Relaxed surfaces of InTeBi (P-3m1)

Miller indices refer to the conventional cell with roughly a = 4.3 Å, c = 14.3 Å. A slab's termination, or an adsorbate's site, needn't be the most stable one. Unless it was free, the lattice is the bulk crystal's, which may come from another functional.

A (0001) slab (2 Bi, 2 In and 2 Te atoms), relaxed in r2SCAN with the first 2 atoms held:
6
Lattice="4.3619 0 0 -2.1809 3.7775 0 0 0 25.011" pbc="T T F"
Te 2.181 1.259 12.259
In 0 0 13.624
Bi 2.181 1.259 7.261
Bi 0 2.518 8.95
In 0 0 16.414
Te 0 2.518 17.77

A (01-15) slab (10 Bi, 10 In and 10 Te atoms), relaxed in r2SCAN:
30
Lattice="4.3619 0 0 -2.1809 23.4458 0 0 0 26.3684" pbc="T T F"
Te 2.181 2.557 7.334
Bi 2.181 12.721 7.884
In 0 0.925 8.244
Te 0 5.685 9.496
Bi 0 11.744 9.677
In 2.181 3.89 9.932
Te 0 20.507 9.887
Bi 0 14.772 10.017
In 2.181 22.172 10.029
Te 2.181 8.749 11.692
In 2.181 2.121 12.11
In 0 6.94 12.079
Bi 2.181 17.772 12.126
Bi 2.181 14.756 12.174
Te 0 0.313 12.472
Te 0 11.86 13.896
Bi 0 17.846 14.242
Bi 0 20.862 14.195
In 0 5.232 14.289
In 2.181 10.051 14.258
Te 2.181 3.423 14.676
In 0 13.446 16.339
In 2.181 8.282 16.437
Bi 2.181 20.846 16.352
Te 2.181 15.111 16.481
Bi 0 0.428 16.692
Te 0 6.487 16.872
In 0 11.247 18.125
Bi 0 22.897 18.485
Te 2.181 9.616 19.034

A (10-13) slab (10 Bi, 10 In and 10 Te atoms), relaxed in r2SCAN with the first 12 atoms held:
30
Lattice="4.3619 0 0 2.1809 17.9275 0 0 0 28.935" pbc="T T F"
In 2.181 7.294 12.247
Te 2.181 12.107 12.924
Bi 2.181 16.287 13.084
Bi 2.181 0.465 13.176
Te 2.181 4.645 13.336
In 2.181 9.458 14.013
In 4.362 4.906 15.175
Te 4.362 9.719 15.851
Bi 4.362 13.9 16.011
Bi 2.181 16.004 16.103
Te 4.362 2.257 16.263
In 4.362 7.07 16.94
Bi 0.519 2.551 7.234
Te 2.189 9.963 7.567
In 2.194 13.175 7.726
Bi 2.683 4.488 7.929
In 4.37 9.7 9.329
Te 4.376 14.193 9.565
Bi 1.941 0.447 10.161
Bi 4.012 2.656 10.207
Te 4.376 7.027 10.406
In 4.365 11.834 11.082
In 2.183 2.611 18.087
Bi 5.68 12.259 18.482
Te 2.182 7.404 18.768
Bi 3.49 14.251 19.022
Te 2.224 0.274 19.654
In 2.185 4.744 19.835
In 4.399 1.309 21.448
Te 4.366 4.454 21.602
